Relaxed structures from a DFT study of these cases:
- MoCl5 adsorbed on a full inhibitor layer of butylphosphonic acid (bound by BuPO3H2 + OH* → PC4H10O3* + H2O; 5.6 per nm²) on Cu2O(100) with 5.6 bridging OH per nm² (a model of copper's native oxide)
- the reaction [C4H9O3P]H* + MoCl5 → [C4H9O3P]MoCl4* + HCl at a full inhibitor layer of butylphosphonic acid (bound by BuPO3H2 + OH* → PC4H10O3* + H2O; 5.6 per nm²) on Cu2O(100) with 5.6 bridging OH per nm² (a model of copper's native oxide)
- MoCl5 adsorbed on a full inhibitor layer of butylphosphonic acid (bound by BuPO3H2 + OH* → PC4H10O3* + H2O; 5.6 per nm²), less one molecule per cell, on Cu2O(100) with 5.6 bridging OH per nm² (a model of copper's native oxide)
- the reaction O-H* + MoCl5 → O-MoCl4* + HCl at a full inhibitor layer of butylphosphonic acid (bound by BuPO3H2 + OH* → PC4H10O3* + H2O; 5.6 per nm²), less one molecule per cell, on Cu2O(100) with 5.6 bridging OH per nm² (a model of copper's native oxide)
- the reaction [C4H9O3P]H* + MoCl5 → [C4H9O3P]MoCl4* + HCl at a full inhibitor layer of butylphosphonic acid (bound by BuPO3H2 + OH* → PC4H10O3* + H2O; 5.6 per nm²), less one molecule per cell, on Cu2O(100) with 5.6 bridging OH per nm² (a model of copper's native oxide)

They can include metastable forms and reference structures, such as a clean host or a free molecule. Learned potentials proposed many of the starting structures, and made any amorphous part.

A slab (C28Cl5Cu64H79MoO54P7, net moment 2.3 μB), relaxed in r2SCAN+rVV10 with the first 56 atoms held:
238
Lattice="11.9648 0 0 0 11.9648 0 0 0 32.5" pbc="T T F"
H 2.984 0.804 6.008
H 8.967 0.816 6.012
H 5.975 3.802 6.002
H 11.955 3.81 6.005
H 2.991 6.791 6.003
H 8.97 6.787 6
H 5.982 9.79 6.003
H 11.963 9.783 6.015
O 5.976 2.989 6.521
O 11.957 2.994 6.521
O 2.989 5.976 6.522
O 8.971 5.975 6.521
O 5.98 8.975 6.521
O 11.962 8.967 6.53
O 2.984 11.954 6.526
O 8.966 11.963 6.525
Cu 1.565 0.014 7.71
Cu 4.402 0.014 7.711
Cu 7.549 0.019 7.711
Cu 10.384 0.017 7.71
Cu 1.411 3.013 7.706
Cu 4.558 3.011 7.706
Cu 7.394 3.013 7.707
Cu 10.54 3.014 7.707
Cu 1.57 6.001 7.707
Cu 4.406 5.999 7.708
Cu 7.552 5.999 7.706
Cu 10.388 6.001 7.708
Cu 1.416 8.988 7.714
Cu 4.563 8.997 7.707
Cu 7.397 8.995 7.708
Cu 10.542 8.988 7.713
O 5.975 0.001 8.656
O 2.984 2.989 8.651
O 8.967 2.991 8.653
O 5.98 5.982 8.652
O 11.962 5.983 8.652
O 2.992 8.972 8.655
O 8.968 8.971 8.656
O 11.957 11.963 8.655
Cu 2.983 1.487 9.713
Cu 5.978 1.505 9.71
Cu 8.969 1.488 9.714
Cu 11.959 1.503 9.708
Cu 2.985 4.491 9.708
Cu 5.98 4.481 9.716
Cu 8.97 4.493 9.71
Cu 11.96 4.482 9.714
Cu 2.989 7.469 9.715
Cu 5.978 7.486 9.708
Cu 8.969 7.469 9.718
Cu 11.961 7.485 9.71
Cu 2.986 10.476 9.71
Cu 5.977 10.463 9.717
Cu 8.969 10.476 9.71
Cu 11.958 10.46 9.715
O 6.032 2.989 10.786
O 11.95 2.989 10.771
O 3.036 5.977 10.78
O 8.932 5.973 10.781
O 0.026 8.974 10.804
O 5.958 8.973 10.799
O 3.001 11.963 10.791
O 8.886 11.96 10.795
Cu 1.51 3.052 11.791
Cu 1.53 6.05 11.82
Cu 10.418 6.034 11.85
Cu 1.483 11.895 11.828
Cu 7.498 2.939 11.888
Cu 10.475 2.918 11.858
Cu 4.558 3.019 11.865
Cu 4.493 5.978 11.891
Cu 7.498 5.983 11.919
Cu 7.445 8.92 11.885
Cu 10.493 8.933 11.884
Cu 1.496 8.974 11.936
Cu 4.493 8.954 11.913
Cu 4.446 11.939 11.927
Cu 10.372 11.888 11.882
Cu 7.448 11.912 11.953
O 3.021 3.084 12.835
O -0.001 6.179 12.798
O 11.927 11.813 12.841
O 8.998 2.861 12.925
O 5.987 6.015 12.942
O 8.966 8.84 12.902
O 3.016 8.921 12.993
O 5.931 11.915 13.008
Cu 2.79 1.47 13.677
Cu 8.974 4.548 13.723
Cu 0.132 4.561 13.706
Cu 11.958 1.44 13.793
Cu 6.04 1.592 13.842
Cu 2.815 4.673 13.758
Cu 8.911 10.457 13.815
Cu 9.061 1.288 13.937
Cu 5.816 7.602 13.867
Cu 0.088 7.688 13.881
Cu 2.895 10.522 13.923
Cu 6.211 4.488 13.955
Cu 8.996 7.305 13.981
Cu 3.049 7.383 14.035
Cu 5.9 10.343 13.962
Cu 0.145 10.386 14.022
O 0.264 3.013 14.713
O 2.669 0.111 14.964
O 6.267 2.998 15.092
O 9.122 5.799 15.166
O 2.924 5.901 15.205
O 5.815 8.94 15.208
O 9.035 11.785 15.164
O 0.279 8.971 15.266
H 11.694 3.128 15.515
O 11.635 5.927 15.562
O 8.28 8.693 15.744
O 11.535 11.867 15.666
O 8.652 2.589 15.821
O 5.356 5.615 15.847
O 2.708 9.106 16.019
P 10.295 5.611 16.189
P 10.175 11.592 16.243
O 4.338 1.48 16.314
P 7.218 2.666 16.29
H 9.561 3.484 16.315
P 3.929 5.436 16.321
H 0.574 6.71 16.348
P 6.89 8.732 16.348
H 9.311 9.535 16.315
P 3.165 0.533 16.397
H 4.023 3.125 16.374
H 1.668 2.26 16.512
H 6.093 6.658 16.545
P 1.285 8.802 16.455
O 3.545 3.957 16.644
H 5.738 1.209 16.734
O 10.323 4.125 16.656
O 10.039 10.118 16.738
H 3.253 10.311 16.68
O 6.757 1.273 16.822
O 1.109 7.345 16.95
H 6.9 10.967 16.963
H 0.914 0.806 17.092
O 6.552 7.408 17.082
O 3.577 11.187 17.12
C 1.823 1.401 17.176
H 7.313 4.834 17.227
H 10.24 7.656 17.341
H 10.142 1.647 17.484
C 6.68 10.051 17.521
C 7.039 3.848 17.612
C 9.981 6.63 17.619
H 3.695 7.375 17.619
C 9.842 0.622 17.701
H 1.008 10.817 17.699
H 8.758 0.626 17.84
C 3.6 6.307 17.839
H 8.903 6.622 17.808
H 5.615 10.089 17.767
H 5.978 3.887 17.873
C 0.854 9.757 17.899
H 2.548 6.133 18.065
H 11.752 9.612 18.065
H 1.28 3.852 18.278
H 8.582 9.861 18.547
C 2.085 1.895 18.6
H 8.913 3.349 18.588
H 11.832 6.142 18.639
H 3.109 2.261 18.708
H 0.083 2.676 18.772
H 5.511 6.123 18.844
C 7.529 10.002 18.8
H 11.611 0.229 18.898
C 7.861 3.485 18.854
C 10.762 6.192 18.862
C 10.524 0.143 18.988
C 1.11 3.011 18.963
C 4.458 5.918 19.043
H 2.722 9.448 18.965
C 1.65 9.3 19.128
H 4.363 4.846 19.245
H 10.455 5.184 19.154
H 10.308 11.05 19.158
H 1.988 1.065 19.308
H 7.501 2.535 19.261
H 1.498 8.227 19.277
H 7.455 10.997 19.253
H 8.068 5.524 19.511
H 7.33 7.961 19.483
H 10.785 8.177 19.669
C 7.124 8.973 19.849
C 7.742 4.563 19.925
H 10.285 2.008 20.031
C 10.527 7.166 20.009
H 4.045 7.78 20.031
H 6.045 9.024 20.024
Cl 4.642 11.525 20.021
C 10.053 0.951 20.193
H 6.691 4.68 20.189
H 9.458 7.19 20.242
H 8.961 0.888 20.262
C 4.017 6.711 20.272
H 1.444 11.113 20.259
C 1.251 3.466 20.407
C 1.228 10.046 20.387
H 2.967 6.476 20.487
H 0.142 9.967 20.508
H 2.269 3.807 20.615
H 0.563 4.282 20.637
Cl 5.019 2.64 20.842
H 9.593 4.088 20.967
H 0.422 6.763 21.045
H 8.944 9.262 20.997
H 1.041 2.648 21.1
C 8.53 4.231 21.182
C 7.863 9.233 21.155
H 5.914 6.703 21.315
C 11.318 6.827 21.262
C 10.67 0.487 21.504
H 11.761 0.537 21.472
C 4.868 6.446 21.504
H 3.015 9.592 21.525
H 8.154 3.311 21.634
C 1.932 9.529 21.631
H 7.565 10.193 21.582
H 11.007 5.867 21.678
H 10.389 11.419 21.727
H 4.829 5.394 21.794
H 1.677 8.485 21.824
H 8.442 5.027 21.924
H 7.649 8.468 21.904
Mo 4.986 0.564 22.019
H 11.18 7.585 22.034
H 10.331 1.108 22.335
H 4.529 7.05 22.347
H 1.659 10.109 22.514
Cl 7.095 0.976 22.72
Cl 3.147 1.204 23.135
Cl 5.052 10.463 23.113

A slab (C28Cl4Cu64H78MoO54P7, net moment 1 μB), relaxed in r2SCAN+rVV10 with the first 56 atoms held:
236
Lattice="11.9648 0 0 0 11.9648 0 0 0 32.5" pbc="T T F"
H 2.984 0.804 6.008
H 8.967 0.816 6.012
H 5.975 3.802 6.002
H 11.955 3.81 6.005
H 2.991 6.791 6.003
H 8.97 6.787 6
H 5.982 9.79 6.003
H 11.963 9.783 6.015
O 5.976 2.989 6.521
O 11.957 2.994 6.521
O 2.989 5.976 6.522
O 8.971 5.975 6.521
O 5.98 8.975 6.521
O 11.962 8.967 6.53
O 2.984 11.954 6.526
O 8.966 11.963 6.525
Cu 1.565 0.014 7.71
Cu 4.402 0.014 7.711
Cu 7.549 0.019 7.711
Cu 10.384 0.017 7.71
Cu 1.411 3.013 7.706
Cu 4.558 3.011 7.706
Cu 7.394 3.013 7.707
Cu 10.54 3.014 7.707
Cu 1.57 6.001 7.707
Cu 4.406 5.999 7.708
Cu 7.552 5.999 7.706
Cu 10.388 6.001 7.708
Cu 1.416 8.988 7.714
Cu 4.563 8.997 7.707
Cu 7.397 8.995 7.708
Cu 10.542 8.988 7.713
O 5.975 0.001 8.656
O 2.984 2.989 8.651
O 8.967 2.991 8.653
O 5.98 5.982 8.652
O 11.962 5.983 8.652
O 2.992 8.972 8.655
O 8.968 8.971 8.656
O 11.957 11.963 8.655
Cu 2.983 1.487 9.713
Cu 5.978 1.505 9.71
Cu 8.969 1.488 9.714
Cu 11.959 1.503 9.708
Cu 2.985 4.491 9.708
Cu 5.98 4.481 9.716
Cu 8.97 4.493 9.71
Cu 11.96 4.482 9.714
Cu 2.989 7.469 9.715
Cu 5.978 7.486 9.708
Cu 8.969 7.469 9.718
Cu 11.961 7.485 9.71
Cu 2.986 10.476 9.71
Cu 5.977 10.463 9.717
Cu 8.969 10.476 9.71
Cu 11.958 10.46 9.715
O 2.893 0.005 10.807
O 0.033 2.997 10.791
O 5.914 2.987 10.801
O 3.059 5.974 10.775
O 8.959 5.971 10.783
O 0.018 8.975 10.787
O 5.973 8.965 10.782
O 9.017 11.96 10.794
Cu 10.463 6.02 11.835
Cu 1.554 6.081 11.803
Cu 10.449 8.966 11.81
Cu 10.48 0.015 11.94
Cu 4.45 2.904 11.931
Cu 7.426 2.903 11.861
Cu 10.546 2.964 11.899
Cu 4.529 5.886 11.863
Cu 7.514 5.874 11.902
Cu 7.445 8.885 11.885
Cu 4.493 9.047 11.871
Cu 1.512 9.078 11.869
Cu 4.404 11.899 11.851
Cu 7.521 11.869 11.868
Cu 1.43 0.05 11.952
Cu 1.418 2.991 11.977
O 8.989 2.77 12.821
O 0.045 6.171 12.791
O 5.952 11.764 12.825
O 6.01 5.788 12.927
O 8.974 8.807 12.883
O 3.012 9.213 12.926
O 11.934 0.207 13.007
O 2.934 2.864 12.999
Cu 11.917 4.392 13.617
Cu 5.786 7.517 13.608
Cu 5.931 1.43 13.696
Cu 9.127 4.394 13.706
Cu 2.738 4.575 13.684
Cu 11.869 7.782 13.651
Cu 8.967 10.476 13.739
Cu 3.069 7.576 13.799
Cu 8.918 1.21 13.871
Cu 5.957 4.195 13.881
Cu 9.132 7.226 13.922
Cu 5.938 10.22 13.872
Cu 11.905 10.584 13.913
Cu 2.558 10.785 13.935
Cu 2.716 1.393 14.078
O 2.926 6.039 14.908
O 5.945 2.725 15.091
O 9.256 5.684 15.102
O 5.87 8.747 15.086
O 11.879 9.042 15.069
O 8.969 11.768 15.171
O 2.536 0.201 15.537
O 11.73 5.258 15.513
O 8.419 2.624 15.644
O 8.367 8.594 15.585
O 5.022 11.731 15.625
O 5.227 5.367 15.739
O 2.38 9.115 15.668
H 0.528 6.452 15.918
O 11.392 11.893 15.918
P 3.801 5.632 16.133
H 6.095 0.488 16.235
P 7.018 2.497 16.203
P 10.347 5.338 16.174
H 6.16 6.343 16.242
P 6.972 8.453 16.154
P 0.992 8.719 16.152
H 9.239 9.486 16.248
H 9.348 3.372 16.34
P 9.973 11.592 16.356
Cu 0.857 1.071 16.502
O 0.965 7.208 16.459
P 3.784 11.873 16.485
O 3.181 4.26 16.648
H 3.063 9.859 16.628
O 6.79 7.015 16.704
O 6.774 1.066 16.755
O 9.812 10.118 16.825
O 10.012 3.992 16.852
H 2.274 4.348 16.989
H 10.113 7.53 17.053
H 4.135 7.752 17.11
H 4.337 2.056 17.231
H 7.032 10.552 17.212
H 7.143 4.587 17.319
O 3.468 10.579 17.275
C 10.339 6.555 17.493
C 3.738 6.802 17.482
C 6.684 9.561 17.522
C 6.768 3.597 17.593
H 5.599 9.638 17.644
H 0.767 10.577 17.579
C 3.908 1.181 17.721
H 9.862 1.579 17.727
H 5.687 3.697 17.727
H 2.691 6.961 17.722
C 0.595 9.504 17.708
C 9.547 0.539 17.835
H 11.373 6.595 17.833
H 11.486 9.383 17.843
H 8.462 0.523 17.921
H 2.892 1.469 18.002
Cl 0.586 2.295 18.306
H 5.552 6.21 18.525
H 8.418 6.515 18.505
O 1.181 5.281 18.559
H 5.571 0.2 18.731
C 4.486 6.319 18.73
C 9.46 6.262 18.71
H 8.424 9.074 18.703
H 8.501 3.196 18.835
H 2.414 9.077 18.815
C 7.342 9.147 18.837
C 7.413 3.11 18.898
H 9.491 5.195 18.936
C 1.334 8.994 18.945
C 4.681 0.775 18.988
H 7.191 2.051 19.048
H 4.117 5.331 19.017
H 11.269 11.925 19.012
H 1.107 7.933 19.106
H 6.986 8.155 19.132
C 10.18 11.885 19.088
H 9.908 10.828 19.16
H 5.044 1.699 19.442
H 4.62 8.28 19.613
H 7.337 11.15 19.58
H 9.991 8.106 19.7
H 3.762 10.933 19.738
Mo 1.107 4.225 19.853
C 9.98 7.032 19.923
C 4.276 7.277 19.898
C 7.019 10.16 19.925
C 3.85 0.02 20.026
H 2.83 0.419 20.033
H 7.227 4.94 20.01
H 5.931 10.214 20.034
H 1.088 10.865 19.955
H 5.8 3.932 20.05
C 6.893 3.901 20.093
H 11.026 6.755 20.097
H 3.206 7.364 20.095
H 9.835 1.728 20.168
C 0.914 9.804 20.168
C 9.74 0.657 20.345
H 11.798 9.699 20.31
Cl 3.094 3.22 20.376
H 8.676 0.474 20.526
Cl 11.028 3.781 20.779
H 6.053 6.74 21.028
H 8.13 7.036 21.046
C 4.973 6.82 21.169
C 9.177 6.766 21.185
H 8.733 9.715 21.176
H 2.722 9.511 21.33
C 7.654 9.86 21.273
C 4.442 0.145 21.425
H 11.609 0.517 21.427
C 7.324 3.317 21.429
C 1.64 9.414 21.445
H 5.49 11.807 21.445
H 6.943 2.298 21.546
H 8.411 3.275 21.52
H 9.218 5.71 21.454
H 4.604 5.84 21.479
C 10.552 0.282 21.576
Cl 1.471 5.695 21.605
H 1.428 8.38 21.72
H 7.236 8.956 21.716
H 4.395 1.179 21.772
H 10.478 11.18 21.801
H 9.559 7.341 22.031
H 4.79 7.517 21.99
H 7.494 10.679 21.977
H 3.902 11.493 22.145
H 6.941 3.913 22.26
H 1.334 10.052 22.277
H 10.211 0.833 22.455

A slab (C28Cl4Cu64H78MoO54P7, net moment 1 μB), relaxed in r2SCAN+rVV10 with the first 56 atoms held:
236
Lattice="11.9648 0 0 0 11.9648 0 0 0 32.5" pbc="T T F"
H 2.984 0.804 6.008
H 8.967 0.816 6.012
H 5.975 3.802 6.002
H 11.955 3.81 6.005
H 2.991 6.791 6.003
H 8.97 6.787 6
H 5.982 9.79 6.003
H 11.963 9.783 6.015
O 5.976 2.989 6.521
O 11.957 2.994 6.521
O 2.989 5.976 6.522
O 8.971 5.975 6.521
O 5.98 8.975 6.521
O 11.962 8.967 6.53
O 2.984 11.954 6.526
O 8.966 11.963 6.525
Cu 1.565 0.014 7.71
Cu 4.402 0.014 7.711
Cu 7.549 0.019 7.711
Cu 10.384 0.017 7.71
Cu 1.411 3.013 7.706
Cu 4.558 3.011 7.706
Cu 7.394 3.013 7.707
Cu 10.54 3.014 7.707
Cu 1.57 6.001 7.707
Cu 4.406 5.999 7.708
Cu 7.552 5.999 7.706
Cu 10.388 6.001 7.708
Cu 1.416 8.988 7.714
Cu 4.563 8.997 7.707
Cu 7.397 8.995 7.708
Cu 10.542 8.988 7.713
O 5.975 0.001 8.656
O 2.984 2.989 8.651
O 8.967 2.991 8.653
O 5.98 5.982 8.652
O 11.962 5.983 8.652
O 2.992 8.972 8.655
O 8.968 8.971 8.656
O 11.957 11.963 8.655
Cu 2.983 1.487 9.713
Cu 5.978 1.505 9.71
Cu 8.969 1.488 9.714
Cu 11.959 1.503 9.708
Cu 2.985 4.491 9.708
Cu 5.98 4.481 9.716
Cu 8.97 4.493 9.71
Cu 11.96 4.482 9.714
Cu 2.989 7.469 9.715
Cu 5.978 7.486 9.708
Cu 8.969 7.469 9.718
Cu 11.961 7.485 9.71
Cu 2.986 10.476 9.71
Cu 5.977 10.463 9.717
Cu 8.969 10.476 9.71
Cu 11.958 10.46 9.715
O 9.028 0.001 10.779
O 6.234 2.993 10.782
O 11.888 2.985 10.799
O 2.998 5.981 10.774
O 8.897 5.977 10.786
O 5.989 8.971 10.803
O 11.816 8.973 10.789
O 2.903 11.958 10.784
Cu 1.511 2.888 11.742
Cu 4.671 2.906 11.736
Cu 1.471 5.908 11.796
Cu 10.401 5.86 11.815
Cu 4.499 6 11.839
Cu 4.413 8.993 11.778
Cu 7.53 11.819 11.81
Cu 4.437 11.874 11.789
Cu 1.428 0.004 11.887
Cu 10.456 0.117 11.925
Cu 7.431 6.001 11.879
Cu 10.348 8.744 11.889
Cu 7.44 8.782 11.944
Cu 1.348 9.001 11.851
Cu 10.478 3.099 12.003
Cu 7.616 3.174 12.025
O 3.107 2.77 12.673
O 11.917 5.743 12.817
O 2.892 9.017 12.829
O 5.987 11.762 12.772
O 11.933 0.127 12.992
O 5.962 6.068 12.95
O 8.917 8.546 13.029
O 9.067 3.328 13.161
Cu 3.035 4.469 13.422
Cu 5.824 1.413 13.623
Cu 11.802 7.381 13.638
Cu 8.969 10.348 13.561
Cu 5.517 7.681 13.746
Cu 3.026 1.304 13.809
Cu 0.414 4.296 13.844
Cu 5.908 4.445 13.847
Cu 2.914 7.42 13.798
Cu 5.587 10.334 13.835
Cu 9.083 1.619 13.943
Cu 2.762 10.535 13.895
Cu 0.376 1.632 13.984
Cu 0.018 10.503 13.96
Cu 8.971 7.225 14.406
Cu 8.962 4.572 14.621
O 9.067 11.863 14.743
O 5.798 2.844 14.831
O 2.9 5.809 14.786
O 11.924 8.832 14.835
O 1.022 3.032 15.058
O 5.17 9.025 15.1
O 2.706 11.96 15.13
O 7.612 8.773 15.542
O 8.204 2.841 15.668
O 2.306 8.671 15.74
H 0.396 3.05 15.837
H 2.392 3.539 15.814
O 5.183 5.383 15.788
O 11.395 11.708 15.781
O 9.048 6.011 15.938
H 8.783 9.524 15.949
P 6.793 2.47 16.011
P 3.688 5.311 16.043
P 0.855 8.363 16.039
P 9.936 11.448 16.001
O 6.653 0.911 16.108
O 0.636 6.82 16.094
O 9.718 9.893 16.123
O 3.263 3.815 16.231
P 6.257 8.759 16.216
H 5.683 6.529 16.333
H 5.675 0.717 16.431
H 2.837 9.792 16.553
P 3.079 0.057 16.668
H 11.883 6.487 16.771
O 4.38 0.745 16.914
O 5.917 7.409 16.872
Cl 10.849 2.949 16.963
H 0.827 0.509 17.191
O 3.14 10.545 17.169
H 5.569 10.798 17.209
H 1.835 1.943 17.294
H 3.52 7.267 17.34
H 8.167 11.877 17.432
C 9.233 0.124 17.512
H 9.327 1.208 17.535
H 5.135 3.111 17.546
P 9.399 6.07 17.454
C 3.293 6.217 17.525
H 0.343 10.168 17.456
C 1.784 0.885 17.559
C 6.225 3.17 17.551
H 6.517 4.221 17.559
H 9.01 8.361 17.636
C 0.298 9.081 17.573
C 6.137 9.938 17.557
H 2.218 6.13 17.662
O 10.927 6.096 17.714
H 11.206 8.823 17.661
H 7.155 10.283 17.755
H 7.577 7.399 17.965
O 9.005 4.799 18.24
C 8.636 7.498 18.19
H 4.621 8.815 18.614
H 10.072 10.399 18.603
H 5.102 5.847 18.67
H 2.121 8.893 18.725
H 6.468 1.403 18.761
C 6.788 2.45 18.778
H 7.881 2.458 18.751
Cl 1.169 4.146 18.78
H 3.874 4.605 18.839
C 4.024 5.685 18.764
C 1.065 8.621 18.816
C 5.521 9.385 18.847
C 9.831 11.451 18.773
H 1.012 7.532 18.906
Mo 10.862 4.296 19.013
H 10.771 11.954 19.019
C 1.895 0.742 19.083
H 6.22 8.676 19.298
H 4.017 1.014 19.402
H 3.093 2.494 19.373
H 1.923 11.645 19.354
H 0.969 1.147 19.507
H 4.166 10.846 19.64
C 3.075 1.459 19.728
C 8.812 7.705 19.697
H 5.838 11.345 19.712
H 8.002 10.904 19.756
H 8.535 8.746 19.901
H 0.379 10.326 19.939
C 5.175 10.485 19.852
H 8.482 0.596 20.025
H 5.214 3.196 20.024
C 3.51 6.341 20.043
H 3.719 7.415 20.009
H 9.858 7.601 19.986
C 8.87 11.544 19.956
C 6.303 3.112 20.063
H 6.689 4.136 20.098
H 2.423 6.237 20.081
C 0.483 9.246 20.08
H 6.906 6.87 20.237
H 11.434 8.862 20.224
Cl 10.352 2.502 20.334
H 8.247 5.759 20.43
C 7.95 6.8 20.569
Cl 11.123 5.616 20.92
C 2.971 1.434 21.246
H 2.328 9.365 21.208
H 6.328 1.336 21.308
C 6.706 2.363 21.325
C 4.108 5.734 21.303
H 5.199 5.795 21.304
C 1.316 8.967 21.32
C 5.277 10.007 21.294
H 9.837 10.112 21.28
C 9.499 11.15 21.284
H 7.791 2.32 21.435
H 3.834 4.679 21.391
H 1.392 7.895 21.51
H 4.685 9.102 21.459
H 6.313 9.769 21.546
H 10.364 11.78 21.503
H 2.921 0.406 21.617
H 2.068 1.949 21.581
H 3.83 1.915 21.719
C 8.055 7.167 22.042
H 4.928 10.768 21.995
H 8.787 11.265 22.104
H 6.301 2.85 22.214
H 3.742 6.246 22.195
H 7.758 8.204 22.214
H 0.871 9.432 22.202
H 9.082 7.05 22.392
H 7.419 6.529 22.658
